Relaxed point defects in GeSb2Te4 (R3m)

Each is one defect in a periodic cell, named by the atoms that it adds and removes. Nearby atoms may have rearranged, and its site needn't be the most stable one. Unless it was free, the lattice is the bulk crystal's, which may come from another functional.

Ti in place of one Sb atom (Ge7Sb13Te28Ti, charge +1), relaxed in HSE06:
49
Lattice="-10.6073 3.6745 0 -2.1215 11.0235 0 0 -4.8993 -13.9827" pbc="T T T"
Ge -4.279 2.432 -13.972
Ge -10.642 6.139 -13.975
Te -2.146 -3.659 -12.577
Te -8.5 0.011 -12.615
Te -4.264 0.02 -12.573
Te -10.629 3.68 -12.589
Te -6.401 3.697 -12.583
Te -2.132 3.705 -12.562
Te -8.492 7.373 -12.602
Te -2.127 1.202 -9.668
Te -4.27 4.861 -9.655
Te -10.635 1.2 -9.629
Te -6.371 1.236 -9.601
Te -8.5 4.885 -9.62
Te -10.596 8.553 -9.649
Te -6.371 8.556 -9.62
Sb -2.131 -1.253 -7.961
Sb -4.192 2.45 -7.969
Sb -2.114 6.174 -7.984
Sb -8.382 2.444 -7.919
Sb -10.591 6.097 -7.944
Sb -6.339 6.102 -7.898
Sb -8.509 9.735 -7.922
Te -6.365 3.675 -5.904
Te -8.482 7.341 -5.901
Te -4.232 7.341 -5.897
Te -10.602 11.012 -5.893
Te -4.112 0.086 -5.763
Te -2.117 3.514 -5.761
Te -10.762 3.755 -5.751
Ti -2.121 1.224 -4.16
Sb -6.345 1.219 -3.943
Sb -8.504 4.877 -3.925
Sb -4.205 4.878 -3.934
Sb -10.604 8.55 -3.935
Sb -6.339 8.58 -3.921
Sb -2.141 8.583 -3.904
Te -4.029 2.329 -2.412
Te -10.771 6.005 -2.395
Te -4.229 10.025 -2.386
Te -8.456 2.442 -2.21
Te -6.349 6.129 -2.222
Te -2.116 6.134 -2.211
Te -8.476 9.796 -2.218
Ge -6.426 3.694 -0.028
Ge -2.167 3.692 -0.004
Ge -8.518 7.372 -0.034
Ge -6.385 11.037 -0.026
Ge -2.18 11.025 -0.002

Ti in place of one Sb atom (Ge7Sb13Te28Ti, atomic moments summing to 0.9 μB), relaxed in HSE06:
49
Lattice="-10.6073 3.6745 0 -2.1215 11.0235 0 0 -4.8993 -13.9827" pbc="T T T"
Ge -4.271 2.421 -13.981
Te -2.139 -3.662 -12.59
Te -8.499 0.013 -12.615
Te -4.259 0.014 -12.566
Te -10.617 3.683 -12.592
Te -6.387 3.698 -12.59
Te -2.127 3.704 -12.57
Te -8.492 7.374 -12.604
Te -4.267 4.872 -9.652
Te -10.636 1.204 -9.643
Te -6.371 1.227 -9.596
Te -2.138 1.203 -9.649
Te -8.504 4.892 -9.632
Te -10.608 8.548 -9.643
Te -6.383 8.559 -9.626
Sb -2.138 -1.248 -7.952
Sb -2.12 6.173 -7.981
Sb -8.398 2.426 -7.923
Sb -4.197 2.447 -7.921
Sb -10.588 6.103 -7.924
Sb -6.345 6.103 -7.92
Sb -8.514 9.746 -7.909
Te -6.367 3.673 -5.91
Te -8.493 7.339 -5.908
Te -4.238 7.344 -5.899
Te -10.608 11.023 -5.925
Te -4.156 0.049 -5.815
Te -2.116 3.563 -5.798
Te -10.721 3.732 -5.775
Ti -2.108 1.221 -4.131
Sb -6.337 1.215 -3.955
Sb -8.518 4.894 -3.902
Sb -4.208 4.862 -3.933
Sb -10.602 8.541 -3.937
Sb -6.333 8.58 -3.913
Sb -2.152 8.588 -3.912
Te -4.074 2.344 -2.377
Te -4.237 9.967 -2.355
Te -10.721 6.056 -2.343
Te -8.459 2.446 -2.204
Te -6.338 6.126 -2.198
Te -2.111 6.123 -2.208
Te -8.464 9.793 -2.213
Ge -6.424 3.705 -0.036
Ge -2.16 3.696 -0.008
Ge -8.508 7.373 -0.048
Ge -10.641 11.039 -0.001
Ge -6.388 11.036 -0.037
Ge -2.167 11.024 -0.021

Ti in place of one Sb atom (Ge7Sb13Te28Ti, charge -1, atomic moments summing to 1.6 μB), relaxed in HSE06:
49
Lattice="-10.6073 3.6745 0 -2.1215 11.0235 0 0 -4.8993 -13.9827" pbc="T T T"
Te -2.131 -3.665 -12.606
Te -8.496 0.015 -12.618
Te -4.246 0.014 -12.574
Te -10.606 3.686 -12.604
Te -6.376 3.698 -12.605
Te -2.118 3.704 -12.589
Te -8.486 7.377 -12.605
Te -10.636 1.199 -9.652
Te -6.373 1.221 -9.593
Te -2.137 1.208 -9.63
Te -8.507 4.882 -9.638
Te -4.269 4.869 -9.643
Te -10.619 8.552 -9.637
Te -6.391 8.561 -9.626
Sb -2.113 6.159 -7.969
Sb -2.136 -1.242 -7.932
Sb -8.434 2.414 -7.917
Sb -4.216 2.445 -7.891
Sb -10.59 6.103 -7.903
Sb -6.359 6.109 -7.93
Sb -8.516 9.773 -7.889
Te -6.363 3.669 -5.913
Te -8.493 7.338 -5.902
Te -4.242 7.344 -5.894
Te -10.609 11.027 -5.944
Te -4.188 0.019 -5.847
Te -2.109 3.601 -5.839
Te -10.665 3.716 -5.824
Ti -2.11 1.228 -4.097
Sb -6.337 1.23 -3.942
Sb -4.213 4.834 -3.921
Sb -8.531 4.902 -3.899
Sb -10.605 8.544 -3.928
Sb -6.321 8.568 -3.902
Sb -2.172 8.602 -3.932
Te -4.142 2.361 -2.323
Te -10.676 6.084 -2.312
Te -4.231 9.924 -2.323
Te -8.466 2.45 -2.203
Te -6.336 6.117 -2.184
Te -2.113 6.118 -2.208
Te -8.458 9.794 -2.211
Ge -8.5 7.368 -0.067
Ge -0.032 0.001 -0.037
Ge -6.414 3.706 -0.049
Ge -2.157 3.699 -0.02
Ge -4.267 7.32 -0.021
Ge -10.63 11.04 -0.017
Ge -6.387 11.042 -0.049

Ti in place of one Sb atom (Ge7Sb13Te28Ti, charge -3), relaxed in HSE06:
49
Lattice="-10.6073 3.6745 0 -2.1215 11.0235 0 0 -4.8993 -13.9827" pbc="T T T"
Ge -2.101 -1.208 -13.962
Te -2.134 -3.656 -12.627
Te -8.459 -0.098 -12.627
Te -4.301 0.002 -12.611
Te -10.589 3.648 -12.55
Te -6.418 3.666 -12.601
Te -2.167 3.666 -12.567
Te -8.525 7.312 -12.602
Te -4.268 5.101 -9.753
Te -10.416 1.05 -9.672
Te -2.157 1.243 -9.736
Te -6.505 8.538 -9.673
Te -6.452 1.215 -9.601
Te -8.535 4.844 -9.562
Te -10.695 8.415 -9.579
Sb -2.198 -1.236 -8.117
Sb -4.253 2.528 -8.077
Sb -8.467 2.358 -7.919
Sb -6.33 6.053 -7.915
Sb -2.155 6.201 -7.857
Sb -8.639 9.64 -7.929
Sb -10.603 6.082 -7.73
Te -4.086 0.101 -6.466
Te -6.312 3.654 -5.895
Te -8.523 7.326 -5.899
Te -4.277 7.41 -5.902
Te -10.619 10.998 -5.882
Te -2.21 3.403 -5.685
Te -10.939 3.714 -5.65
Ti -2.737 0.912 -4.106
Sb -4.279 5.033 -3.964
Sb -5.612 1.146 -3.917
Sb -10.595 8.473 -3.881
Sb -2.044 8.612 -3.895
Sb -6.192 9.325 -3.859
Sb -8.534 4.814 -3.762
Te -3.967 2.524 -2.156
Te -10.732 6.029 -2.247
Te -6.425 6.094 -2.169
Te -2.128 6.129 -2.183
Te -8.503 2.395 -2.149
Te -8.532 9.741 -2.052
Te -4.116 10.033 -2.145
Ge -6.432 3.713 -0.152
Ge -8.549 7.322 -0.118
Ge -4.319 7.297 -0.019
Ge -10.642 11.004 0
Ge -6.425 11.007 -0.024
Ge -12.69 14.653 -0.031

Ti in place of one Sb atom (Ge7Sb13Te28Ti, charge -2, atomic moments summing to 0.9 μB), relaxed in HSE06:
49
Lattice="-10.6073 3.6745 0 -2.1215 11.0235 0 0 -4.8993 -13.9827" pbc="T T T"
Ge -8.486 2.397 -13.932
Ge -10.638 6.154 -13.939
Te -2.131 -3.633 -12.607
Te -8.445 -0.106 -12.603
Te -4.254 0.005 -12.635
Te -6.375 3.661 -12.555
Te -2.169 3.702 -12.578
Te -8.505 7.368 -12.588
Te -10.594 3.655 -12.543
Te -2.123 1.256 -9.753
Te -10.509 1.124 -9.666
Te -4.274 5.095 -9.742
Te -6.413 1.217 -9.642
Te -8.518 4.842 -9.583
Te -10.643 8.464 -9.584
Te -6.451 8.584 -9.636
Sb -4.235 2.485 -8.144
Sb -2.201 -1.118 -8.036
Sb -8.459 2.378 -7.978
Sb -6.327 6.013 -7.875
Sb -2.161 6.235 -7.895
Sb -8.54 9.645 -7.947
Sb -10.554 6.112 -7.792
Te -4.069 0.196 -6.285
Te -6.313 3.645 -5.956
Te -8.508 7.339 -5.927
Te -4.288 7.399 -5.89
Te -10.636 11.001 -5.854
Te -2.149 3.49 -5.722
Te -10.785 3.692 -5.746
Ti -2.307 1.076 -4.071
Sb -4.355 5.002 -4.003
Sb -10.719 8.444 -4.02
Sb -2.078 8.531 -3.973
Sb -8.501 4.782 -3.808
Sb -5.962 0.874 -3.652
Sb -6.45 9.296 -3.738
Te -10.772 5.973 -2.378
Te -8.488 2.373 -2.161
Te -4.028 2.388 -2.242
Te -6.433 6.102 -2.201
Te -2.161 6.104 -2.24
Te -4.192 10.001 -2.207
Te -8.62 9.68 -1.871
Ge -6.409 3.701 -0.153
Ge -0.013 -0.005 -0.031
Ge -2.109 3.684 -0.017
Ge -4.298 7.291 -0.041
Ge -6.405 11.038 -0.018

V in place of one Sb atom (Ge7Sb13Te28V, charge +2, atomic moments summing to 1.8 μB), relaxed in r2SCAN+rVV10:
49
Lattice="-10.6073 3.6745 0 -2.1215 11.0235 0 0 -4.8993 -13.9827" pbc="T T T"
Ge -10.665 6.104 -13.967
Te -8.53 -0.013 -12.571
Te -4.265 -0.021 -12.583
Te -10.658 3.653 -12.571
Te -6.423 3.659 -12.569
Te -2.162 3.686 -12.561
Te -8.519 7.347 -12.573
Te -4.29 7.332 -12.565
Te -10.624 1.208 -9.679
Te -2.097 1.223 -9.689
Te -8.496 4.897 -9.686
Te -4.246 4.883 -9.694
Te -10.582 8.576 -9.664
Te -6.366 8.572 -9.679
Te -6.356 1.232 -9.645
Sb -2.105 -1.223 -7.962
Sb -8.4 2.455 -7.952
Sb -4.181 2.464 -7.963
Sb -2.103 6.173 -7.974
Sb -10.576 6.124 -7.895
Sb -6.346 6.124 -7.938
Sb -8.48 9.781 -7.917
Te -6.352 3.675 -5.908
Te -8.477 7.346 -5.91
Te -4.234 7.354 -5.913
Te -10.593 11.031 -5.928
Te -4.128 0.075 -5.771
Te -2.11 3.548 -5.783
Te -10.739 3.763 -5.768
V -2.112 1.23 -4.082
Sb -6.338 1.224 -3.957
Sb -10.612 8.554 -3.966
Sb -8.489 4.894 -3.931
Sb -4.198 4.885 -3.944
Sb -6.326 8.597 -3.91
Sb -2.144 8.6 -3.927
Te -4.06 2.37 -2.365
Te -10.744 6.037 -2.364
Te -4.216 9.981 -2.334
Te -8.44 2.467 -2.169
Te -6.335 6.128 -2.15
Te -2.098 6.147 -2.168
Te -8.459 9.802 -2.176
Ge -2.182 3.636 -0.014
Ge -6.462 3.673 -0.03
Ge -8.536 7.33 -0.024
Ge -4.298 7.296 -0.01
Ge -6.425 10.992 -0.03
Ge -2.19 11.008 -0.016

V in place of one Sb atom (Ge7Sb13Te28V, atomic moments summing to 1.9 μB), relaxed in r2SCAN+rVV10:
49
Lattice="-10.6073 3.6745 0 -2.1215 11.0235 0 0 -4.8993 -13.9827" pbc="T T T"
Te -8.499 0.002 -12.587
Te -4.248 0.014 -12.572
Te -10.612 3.674 -12.574
Te -6.399 3.699 -12.574
Te -2.128 3.703 -12.564
Te -8.481 7.366 -12.589
Te -4.261 7.354 -12.568
Te -10.633 1.202 -9.704
Te -2.13 1.21 -9.678
Te -8.521 4.877 -9.685
Te -4.266 4.881 -9.706
Te -10.602 8.556 -9.681
Te -6.395 8.564 -9.675
Te -6.373 1.221 -9.634
Sb -2.106 6.164 -8.009
Sb -2.131 -1.249 -7.939
Sb -8.432 2.431 -7.939
Sb -4.208 2.458 -7.929
Sb -10.603 6.095 -7.897
Sb -6.36 6.107 -7.947
Sb -8.501 9.768 -7.9
Te -6.362 3.667 -5.923
Te -8.483 7.336 -5.901
Te -4.239 7.344 -5.915
Te -10.614 11.023 -5.935
Te -4.154 0.046 -5.815
Te -2.112 3.541 -5.777
Te -10.717 3.742 -5.776
V -2.117 1.223 -4.058
Sb -6.334 1.217 -3.953
Sb -8.517 4.89 -3.912
Sb -4.216 4.862 -3.923
Sb -10.617 8.55 -3.943
Sb -6.325 8.586 -3.922
Sb -2.146 8.597 -3.923
Te -4.092 2.368 -2.345
Te -10.717 6.053 -2.333
Te -4.223 9.97 -2.331
Te -8.447 2.449 -2.151
Te -2.11 6.134 -2.153
Te -8.462 9.793 -2.17
Te -6.333 6.126 -2.143
Ge -6.424 3.697 -0.05
Ge -6.383 11.035 -0.054
Ge -2.151 3.687 -0.017
Ge -4.282 7.326 -0.009
Ge -8.509 7.357 -0.046
Ge -10.633 11.033 -0.004
Ge -2.161 11.025 -0.025

V in place of one Sb atom (Ge7Sb13Te28V, charge -2, atomic moments summing to 2 μB), relaxed in r2SCAN+rVV10:
49
Lattice="-10.6073 3.6745 0 -2.1215 11.0235 0 0 -4.8993 -13.9827" pbc="T T T"
Te -2.12 -3.67 -12.606
Te -8.476 0.009 -12.614
Te -4.237 0.019 -12.572
Te -10.583 3.676 -12.591
Te -6.372 3.698 -12.602
Te -2.113 3.703 -12.581
Te -8.467 7.371 -12.603
Te -10.638 1.186 -9.685
Te -2.134 1.206 -9.657
Te -8.498 4.868 -9.685
Te -4.252 4.871 -9.671
Te -10.588 8.546 -9.678
Te -6.4 8.572 -9.667
Te -6.383 1.238 -9.62
Sb -2.13 6.176 -7.976
Sb -2.157 -1.232 -7.928
Sb -8.444 2.434 -7.923
Sb -4.231 2.475 -7.864
Sb -10.615 6.103 -7.895
Sb -6.39 6.117 -7.932
Sb -8.533 9.772 -7.894
Te -6.368 3.672 -5.912
Te -8.48 7.334 -5.904
Te -4.244 7.334 -5.901
Te -10.615 11.025 -5.917
Te -4.159 0.037 -5.805
Te -2.105 3.553 -5.795
Te -10.71 3.735 -5.787
V -2.115 1.22 -4.064
Sb -6.331 1.207 -3.923
Sb -4.209 4.843 -3.916
Sb -8.515 4.883 -3.908
Sb -10.61 8.536 -3.926
Sb -6.334 8.569 -3.915
Sb -2.161 8.593 -3.926
Te -4.067 2.342 -2.335
Te -10.736 6.056 -2.326
Te -4.254 9.979 -2.331
Te -2.135 6.146 -2.155
Te -8.497 9.798 -2.157
Te -8.46 2.45 -2.15
Te -6.351 6.116 -2.144
Ge -0.024 -0.003 -0.067
Ge -6.415 3.704 -0.068
Ge -8.48 7.371 -0.083
Ge -6.369 11.045 -0.096
Ge -2.141 3.695 -0.046
Ge -4.257 7.313 -0.032
Ge -10.619 11.04 -0.03

V in place of one Sb atom (Ge7Sb13Te28V, charge -4, atomic moments summing to 1.9 μB), loosely relaxed in r2SCAN+rVV10:
49
Lattice="-10.6073 3.6745 0 -2.1215 11.0235 0 0 -4.8993 -13.9827" pbc="T T T"
Te -8.455 0.004 -12.653
Te -6.354 3.709 -12.655
Te -2.109 -3.678 -12.634
Te -4.219 0.06 -12.638
Te -10.562 3.653 -12.596
Te -2.099 3.7 -12.627
Te -8.448 7.373 -12.612
Te -10.623 1.106 -9.664
Te -8.466 4.84 -9.665
Te -6.39 8.72 -9.659
Te -6.405 1.238 -9.57
Te -2.114 1.24 -9.629
Te -4.259 4.858 -9.627
Te -10.531 8.503 -9.648
Sb -2.203 -1.176 -7.942
Sb -8.494 2.344 -7.906
Sb -10.612 6.121 -7.892
Sb -6.476 6.061 -7.921
Sb -2.207 6.155 -7.934
Sb -8.532 9.751 -7.856
Sb -4.256 2.489 -7.787
Te -6.392 3.708 -5.932
Te -8.465 7.319 -5.885
Te -4.262 7.343 -5.9
Te -10.625 11.012 -5.882
Te -4.164 0.035 -5.789
Te -2.091 3.537 -5.769
Te -10.724 3.735 -5.753
V -2.125 1.219 -4.046
Sb -6.309 1.266 -3.969
Sb -8.556 4.86 -3.893
Sb -4.183 4.875 -3.937
Sb -6.337 8.548 -3.892
Sb -10.545 8.571 -3.915
Sb -2.157 8.593 -3.923
Te -4.088 2.365 -2.341
Te -10.758 6.023 -2.303
Te -4.291 9.996 -2.316
Te -2.148 6.158 -2.159
Te -8.484 2.421 -2.129
Te -6.383 6.102 -2.137
Te -8.542 9.788 -2.141
Ge -10.589 3.675 -0.133
Ge -6.401 3.704 -0.096
Ge -2.103 3.682 -0.066
Ge -4.223 7.321 -0.116
Ge -8.454 7.388 -0.144
Ge -6.341 11.049 -0.138
Ge -10.579 11.043 -0.041

V in place of one Sb atom (Ge7Sb13Te28V, charge -1, atomic moments summing to 2.5 μB), relaxed in r2SCAN+rVV10:
49
Lattice="-10.6073 3.6745 0 -2.1215 11.0235 0 0 -4.8993 -13.9827" pbc="T T T"
Te -2.134 -3.669 -12.584
Te -8.494 0.012 -12.6
Te -4.249 0.013 -12.553
Te -10.605 3.677 -12.584
Te -6.383 3.693 -12.588
Te -2.118 3.7 -12.564
Te -8.476 7.375 -12.59
Te -10.638 1.204 -9.696
Te -2.136 1.21 -9.683
Te -8.52 4.879 -9.688
Te -4.267 4.877 -9.706
Te -10.604 8.56 -9.694
Te -6.394 8.568 -9.677
Te -6.383 1.237 -9.637
Sb -2.102 6.159 -7.998
Sb -2.135 -1.244 -7.928
Sb -8.439 2.431 -7.925
Sb -4.209 2.455 -7.917
Sb -10.6 6.1 -7.9
Sb -6.358 6.108 -7.949
Sb -8.505 9.775 -7.909
Te -6.368 3.673 -5.914
Te -8.486 7.341 -5.901
Te -4.239 7.342 -5.906
Te -10.613 11.022 -5.933
Te -4.158 0.04 -5.807
Te -2.113 3.557 -5.791
Te -10.698 3.737 -5.791
V -2.11 1.22 -4.066
Sb -6.339 1.215 -3.932
Sb -4.213 4.847 -3.913
Sb -8.518 4.89 -3.895
Sb -10.621 8.55 -3.929
Sb -6.328 8.574 -3.905
Sb -2.155 8.6 -3.921
Te -4.086 2.341 -2.345
Te -10.717 6.052 -2.323
Te -4.231 9.976 -2.335
Te -2.117 6.131 -2.152
Te -8.47 9.786 -2.163
Te -8.452 2.441 -2.148
Te -6.335 6.118 -2.135
Ge -8.504 7.365 -0.072
Ge -6.383 11.039 -0.07
Ge -0.037 -0.002 -0.04
Ge -6.424 3.705 -0.049
Ge -2.16 3.698 -0.026
Ge -4.272 7.311 -0.009
Ge -10.629 11.039 -0.016

V in place of one Sb atom (Ge7Sb13Te28V, charge -3, atomic moments summing to 2.5 μB), loosely relaxed in r2SCAN+rVV10:
49
Lattice="-10.6073 3.6745 0 -2.1215 11.0235 0 0 -4.8993 -13.9827" pbc="T T T"
Te -2.103 -3.662 -12.607
Te -8.453 0.002 -12.61
Te -4.23 0.021 -12.574
Te -10.564 3.684 -12.583
Te -6.355 3.71 -12.603
Te -2.11 3.706 -12.582
Te -8.455 7.366 -12.596
Te -10.604 1.153 -9.655
Te -6.379 1.244 -9.581
Te -2.127 1.199 -9.625
Te -8.472 4.856 -9.649
Te -4.232 4.867 -9.619
Te -10.551 8.516 -9.646
Te -6.397 8.583 -9.623
Sb -2.176 -1.208 -7.904
Sb -8.455 2.425 -7.894
Sb -10.631 6.104 -7.871
Sb -6.424 6.122 -7.869
Sb -2.163 6.186 -7.939
Sb -8.564 9.765 -7.854
Sb -4.245 2.495 -7.81
Te -6.362 3.675 -5.887
Te -8.478 7.328 -5.88
Te -4.24 7.334 -5.88
Te -10.613 11.029 -5.883
Te -4.149 0.029 -5.784
Te -2.102 3.554 -5.77
Te -10.721 3.742 -5.751
V -2.123 1.228 -4.039
Sb -6.309 1.201 -3.912
Sb -8.511 4.866 -3.9
Sb -4.194 4.862 -3.891
Sb -10.591 8.529 -3.902
Sb -6.313 8.565 -3.895
Sb -2.147 8.592 -3.902
Te -4.068 2.349 -2.306
Te -10.749 6.074 -2.3
Te -4.278 9.991 -2.301
Te -8.485 2.458 -2.13
Te -6.373 6.121 -2.123
Te -2.157 6.169 -2.128
Te -8.525 9.812 -2.131
Ge -10.605 3.671 -0.071
Ge -6.399 3.7 -0.069
Ge -8.45 7.375 -0.083
Ge -6.345 11.048 -0.11
Ge -2.115 3.693 -0.044
Ge -4.243 7.313 -0.045
Ge -10.594 11.047 -0.027

V in place of one Sb atom (Ge7Sb13Te28V, atomic moments summing to 1.9 μB), relaxed in HSE06:
49
Lattice="-10.6073 3.6745 0 -2.1215 11.0235 0 0 -4.8993 -13.9827" pbc="T T T"
Te -2.145 -3.666 -12.601
Te -8.518 0.012 -12.613
Te -4.255 0.006 -12.584
Te -10.628 3.686 -12.6
Te -6.398 3.696 -12.607
Te -2.136 3.704 -12.595
Te -8.501 7.371 -12.608
Te -10.632 1.198 -9.646
Te -6.367 1.227 -9.584
Te -2.124 1.209 -9.615
Te -8.508 4.871 -9.622
Te -4.257 4.872 -9.639
Te -10.597 8.559 -9.623
Te -6.386 8.557 -9.623
Sb -2.096 6.164 -7.977
Sb -2.127 -1.254 -7.916
Sb -8.421 2.42 -7.904
Sb -4.202 2.45 -7.899
Sb -10.59 6.091 -7.872
Sb -6.352 6.105 -7.928
Sb -8.501 9.772 -7.885
Te -6.36 3.671 -5.921
Te -8.488 7.335 -5.906
Te -4.24 7.352 -5.907
Te -10.603 11.02 -5.939
Te -4.167 0.033 -5.829
Te -2.107 3.571 -5.806
Te -10.693 3.732 -5.809
V -2.113 1.229 -4.089
Sb -6.321 1.226 -3.962
Sb -10.61 8.533 -3.955
Sb -4.213 4.837 -3.919
Sb -8.529 4.899 -3.91
Sb -6.314 8.589 -3.92
Sb -2.163 8.603 -3.939
Te -4.108 2.37 -2.356
Te -4.222 9.948 -2.355
Te -10.696 6.071 -2.344
Te -8.458 2.457 -2.205
Te -6.331 6.13 -2.187
Te -2.104 6.122 -2.213
Te -8.45 9.808 -2.222
Ge -8.519 7.361 -0.056
Ge -6.433 3.704 -0.045
Ge -2.165 3.689 -0.018
Ge -4.286 7.316 -0.019
Ge -10.645 11.034 -0.011
Ge -6.402 11.038 -0.045
Ge -2.166 11.024 -0.031

V in place of one Sb atom (Ge7Sb13Te28V, charge -1, atomic moments summing to 2.5 μB), relaxed in HSE06:
49
Lattice="-10.6073 3.6745 0 -2.1215 11.0235 0 0 -4.8993 -13.9827" pbc="T T T"
Te -2.139 -3.661 -12.608
Te -8.501 0.018 -12.624
Te -4.254 0.018 -12.576
Te -10.615 3.688 -12.608
Te -6.385 3.702 -12.611
Te -2.125 3.709 -12.591
Te -8.489 7.378 -12.61
Te -10.634 1.2 -9.639
Te -6.37 1.229 -9.584
Te -2.134 1.208 -9.62
Te -8.51 4.875 -9.622
Te -4.264 4.868 -9.643
Te -10.608 8.554 -9.636
Te -6.388 8.561 -9.62
Sb -2.098 6.161 -7.976
Sb -2.13 -1.249 -7.911
Sb -8.423 2.418 -7.901
Sb -4.204 2.447 -7.893
Sb -10.593 6.089 -7.883
Sb -6.352 6.104 -7.928
Sb -8.51 9.763 -7.897
Te -6.364 3.671 -5.915
Te -8.492 7.336 -5.905
Te -4.238 7.348 -5.902
Te -10.607 11.019 -5.938
Te -4.167 0.032 -5.826
Te -2.111 3.571 -5.808
Te -10.689 3.732 -5.811
V -2.113 1.225 -4.095
Sb -6.325 1.22 -3.942
Sb -4.21 4.83 -3.915
Sb -8.53 4.897 -3.897
Sb -10.614 8.53 -3.939
Sb -6.318 8.58 -3.913
Sb -2.166 8.605 -3.935
Te -4.106 2.352 -2.354
Te -4.233 9.953 -2.355
Te -10.703 6.067 -2.337
Te -8.464 2.448 -2.201
Te -6.337 6.122 -2.185
Te -2.115 6.121 -2.209
Te -8.46 9.795 -2.213
Ge -6.421 3.708 -0.05
Ge -8.507 7.372 -0.07
Ge -6.39 11.046 -0.057
Ge -0.041 0.004 -0.04
Ge -2.164 3.701 -0.025
Ge -4.274 7.32 -0.021
Ge -10.636 11.044 -0.019

V in place of one Sb atom (Ge7Sb13Te28V, charge +2, atomic moments summing to 1.8 μB), relaxed in HSE06:
49
Lattice="-10.6073 3.6745 0 -2.1215 11.0235 0 0 -4.8993 -13.9827" pbc="T T T"
Ge -10.678 6.105 -13.969
Te -8.549 -0.007 -12.604
Te -4.267 -0.026 -12.594
Te -10.659 3.664 -12.591
Te -6.429 3.663 -12.602
Te -2.171 3.683 -12.591
Te -8.533 7.348 -12.6
Te -4.299 7.335 -12.587
Te -10.625 1.207 -9.634
Te -6.354 1.238 -9.589
Te -2.103 1.216 -9.633
Te -8.489 4.886 -9.627
Te -4.242 4.881 -9.636
Te -10.572 8.58 -9.603
Te -6.366 8.557 -9.627
Sb -2.099 6.189 -7.951
Sb -2.109 -1.232 -7.946
Sb -8.388 2.451 -7.922
Sb -4.178 2.461 -7.939
Sb -10.57 6.113 -7.884
Sb -6.34 6.118 -7.917
Sb -8.476 9.771 -7.896
Te -6.353 3.678 -5.911
Te -8.484 7.344 -5.912
Te -4.235 7.352 -5.909
Te -10.59 11.027 -5.92
Te -4.122 0.071 -5.771
Te -2.101 3.544 -5.783
Te -10.745 3.758 -5.772
V -2.108 1.232 -4.11
Sb -6.321 1.23 -3.975
Sb -10.606 8.544 -3.972
Sb -8.501 4.898 -3.926
Sb -4.198 4.875 -3.947
Sb -6.32 8.606 -3.912
Sb -2.144 8.604 -3.938
Te -4.048 2.368 -2.4
Te -10.736 6.043 -2.39
Te -4.212 9.988 -2.373
Te -8.437 2.473 -2.213
Te -6.329 6.132 -2.197
Te -2.089 6.14 -2.219
Te -8.453 9.812 -2.229
Ge -2.183 3.643 -0.011
Ge -6.467 3.681 -0.023
Ge -8.546 7.337 -0.032
Ge -4.306 7.284 -0.008
Ge -6.438 11.002 -0.029
Ge -2.2 11.008 -0.019

V in place of one Sb atom (Ge7Sb13Te28V, charge -2, atomic moments summing to 2 μB), relaxed in HSE06:
49
Lattice="-10.6073 3.6745 0 -2.1215 11.0235 0 0 -4.8993 -13.9827" pbc="T T T"
Te -8.48 0.013 -12.652
Te -2.119 -3.665 -12.646
Te -4.238 0.024 -12.609
Te -10.588 3.69 -12.623
Te -6.368 3.704 -12.644
Te -2.112 3.711 -12.624
Te -8.466 7.382 -12.636
Te -10.635 1.182 -9.62
Te -6.384 1.228 -9.563
Te -2.139 1.208 -9.596
Te -8.488 4.861 -9.609
Te -4.258 4.867 -9.593
Te -10.592 8.531 -9.612
Te -6.399 8.561 -9.603
Sb -2.156 -1.225 -7.909
Sb -8.429 2.426 -7.893
Sb -10.608 6.094 -7.871
Sb -6.39 6.123 -7.901
Sb -2.13 6.183 -7.947
Sb -8.541 9.766 -7.879
Sb -4.223 2.474 -7.844
Te -6.362 3.671 -5.91
Te -8.487 7.33 -5.895
Te -4.242 7.339 -5.891
Te -10.611 11.022 -5.913
Te -4.162 0.027 -5.809
Te -2.109 3.562 -5.805
Te -10.702 3.73 -5.796
V -2.116 1.228 -4.085
Sb -6.328 1.203 -3.934
Sb -4.212 4.825 -3.912
Sb -8.531 4.876 -3.903
Sb -10.613 8.521 -3.931
Sb -6.316 8.565 -3.917
Sb -2.173 8.596 -3.933
Te -4.258 9.96 -2.352
Te -4.098 2.348 -2.346
Te -10.713 6.073 -2.343
Te -8.473 2.455 -2.205
Te -6.354 6.121 -2.197
Te -2.134 6.139 -2.21
Te -8.489 9.806 -2.218
Ge -0.023 0.003 -0.076
Ge -6.405 3.707 -0.082
Ge -4.255 7.325 -0.057
Ge -8.483 7.372 -0.086
Ge -6.372 11.047 -0.095
Ge -2.142 3.696 -0.047
Ge -10.616 11.045 -0.036

V in place of one Sb atom (Ge7Sb13Te28V, charge -4, atomic moments summing to 2 μB), relaxed in HSE06:
49
Lattice="-10.6073 3.6745 0 -2.1215 11.0235 0 0 -4.8993 -13.9827" pbc="T T T"
Te -2.106 -3.672 -12.671
Te -8.459 -0.023 -12.687
Te -4.206 0.067 -12.69
Te -6.347 3.711 -12.712
Te -2.1 3.703 -12.677
Te -8.426 7.35 -12.678
Te -10.581 3.687 -12.635
Te -10.688 1.147 -9.584
Te -2.124 1.294 -9.563
Te -8.468 4.758 -9.579
Te -10.491 8.433 -9.58
Te -6.367 8.767 -9.618
Te -6.424 1.194 -9.523
Te -4.269 4.876 -9.534
Sb -2.262 -1.14 -7.927
Sb -8.498 2.324 -7.908
Sb -6.517 5.983 -7.863
Sb -10.619 6.146 -7.861
Sb -2.26 6.209 -7.909
Sb -8.524 9.724 -7.882
Sb -4.226 2.505 -7.757
Te -6.385 3.696 -5.931
Te -8.46 7.314 -5.87
Te -4.272 7.356 -5.904
Te -10.618 10.985 -5.86
Te -4.176 0.046 -5.771
Te -2.096 3.544 -5.791
Te -10.716 3.722 -5.72
V -2.128 1.228 -4.071
Sb -6.296 1.3 -4.009
Sb -2.152 8.596 -3.963
Sb -8.587 4.849 -3.882
Sb -4.159 4.879 -3.894
Sb -6.284 8.54 -3.89
Sb -10.48 8.562 -3.877
Te -4.111 2.372 -2.362
Te -10.723 6.031 -2.314
Te -4.282 9.974 -2.349
Te -8.495 2.442 -2.184
Te -6.374 6.126 -2.17
Te -2.155 6.147 -2.198
Te -8.558 9.767 -2.156
Ge -4.212 7.341 -0.157
Ge -8.472 7.402 -0.161
Ge -6.325 11.043 -0.153
Ge -10.576 3.672 -0.136
Ge -6.386 3.696 -0.112
Ge -2.111 3.696 -0.067
Ge -10.581 11.033 -0.069
